Relaxed structures from a DFT study of a vacancy of Ge in GeO2 (P3121)

They can include metastable forms, forms that only their symmetry keeps from distorting, and reference structures, such as a clean host or a free molecule. Many lattices were held, and may come from another functional. Learned potentials proposed many of the starting structures, and made any amorphous part.

A supercell with the defect (41 Ge and 84 O atoms, charge -2), relaxed in r2SCAN:
125
Lattice="-2.4936 4.3191 -11.3491 12.4682 -4.3191 0 -9.9746 -8.6383 0" pbc="T T T"
Ge -6.096 -1.95 -11.291
Ge -1.148 -1.947 -11.302
Ge -3.764 2.667 -11.16
O -4.204 -4.608 -10.911
O 3.135 -0.471 -10.948
O -9.236 -4.66 -10.804
O 0.726 -4.721 -10.85
O -6.801 -0.421 -10.823
O -1.643 -0.343 -10.802
O 8.001 -0.2 -10.565
O -3.975 -7.25 -10.189
O 1.132 -7.385 -10.018
O 1.173 1.303 -10.012
O -6.212 -2.998 -9.894
O -1.328 -3.044 -9.939
O 3.68 -3.025 -9.944
O -3.786 1.391 -9.928
Ge -5.175 -4.349 -9.462
Ge 2.182 -0.04 -9.536
Ge -2.698 0.118 -9.47
Ge -10.219 -4.258 -9.386
Ge -0.265 -4.348 -9.437
Ge 4.708 -4.341 -9.403
O -3.684 -1.275 -9.051
Ge 6.889 0.332 -9.073
O 1.147 -1.353 -8.993
O -6.169 -5.682 -8.949
O -1.235 -5.697 -8.912
O 3.672 -5.628 -8.857
O 6.118 -1.271 -8.914
O -1.228 3.015 -8.911
O 3.18 0.3 -8.155
O -9.055 -3.953 -8.117
O -4.155 -3.907 -8.093
O 0.758 -3.939 -8.064
O 5.774 -3.931 -8.07
O -1.678 -8.226 -7.98
O -1.731 0.452 -8.036
Ge -5.803 -6.935 -7.732
Ge -3.509 -2.337 -7.673
O -4.154 -7.451 -7.639
Ge -0.755 -6.8 -7.587
Ge 1.395 -2.379 -7.589
Ge 6.369 -2.355 -7.58
Ge -1.074 1.99 -7.499
O 0.992 -7.121 -7.416
Ge 3.814 -6.696 -7.447
O -1.863 -2.554 -7.122
O 3.059 -2.632 -7.107
O 8.034 -2.55 -7.073
O -6.955 -2.618 -7.036
O 0.594 1.708 -7.041
O -6.644 -6.283 -6.277
O -4.366 -1.636 -6.312
O 0.527 -10.263 -6.157
O 0.598 -1.691 -6.179
O 2.971 -6.048 -6.079
O 5.557 -1.848 -6.104
O -0.722 -6.055 -5.999
Ge -8.327 -6.305 -5.771
Ge 1.159 -6.255 -5.769
Ge -5.933 -2.134 -5.712
Ge 3.885 -2.062 -5.664
Ge -1.069 -1.917 -5.69
Ge 8.826 -1.85 -5.672
O 3.518 -9.06 -5.229
O -1.83 -8.958 -5.154
O -1.696 -0.367 -5.163
O 3.262 -0.534 -5.11
O 5.928 -5.016 -4.937
O 1.151 -4.666 -4.874
O -5.697 -3.543 -4.711
O -3.766 -5.892 -4.616
O 1.195 -7.48 -4.454
O -1.25 -3.03 -4.356
O -8.586 -7.299 -4.337
O -4.176 -7.267 -4.266
O 3.737 -3.188 -4.34
O 8.677 -2.988 -4.336
Ge 2.321 -8.7 -3.975
Ge -2.87 -8.451 -3.835
Ge -4.888 -4.745 -3.757
Ge 4.772 -4.458 -3.753
Ge -0.145 -4.284 -3.782
Ge 9.707 -4.301 -3.815
Ge 2.265 -0.049 -3.757
O 1.329 -10.072 -3.475
O 8.705 -5.659 -3.335
O -1.228 -5.561 -3.27
O 6.06 -1.144 -3.329
O 3.727 -5.737 -3.214
O 1.105 -1.245 -3.22
O -6.241 -5.648 -3.122
O 3.166 -8.346 -2.454
O -1.857 -8.104 -2.441
O -3.993 -4.002 -2.435
O 10.647 -3.897 -2.385
O 5.715 -3.848 -2.403
O -6.728 -8.329 -2.338
O 0.561 -3.792 -2.238
Ge 1.382 -10.983 -1.985
Ge 6.282 -2.248 -1.979
Ge 3.813 -6.84 -1.864
Ge -1.138 -6.605 -1.889
Ge -3.577 -2.376 -1.919
Ge -6.117 -6.785 -1.797
Ge 1.188 -2.241 -1.759
O 7.976 -2.395 -1.575
O 3.019 -11.254 -1.43
O 5.482 -7.089 -1.393
O 2.877 -2.515 -1.354
O -4.448 -6.987 -1.309
O 0.499 -6.906 -1.35
O -1.962 -2.39 -1.277
O 0.522 -10.219 -0.655
O 7.934 -6.075 -0.587
O -4.517 -10.305 -0.542
O 3.014 -6.143 -0.468
O -1.978 -5.94 -0.496
O -6.967 -6.082 -0.437
O 0.409 -1.477 -0.385
Ge -1.135 -10.489 -0.146
Ge 3.819 -10.607 -0.008
Ge 6.31 -6.342 -0.031
Ge 3.803 -1.891 -0.005
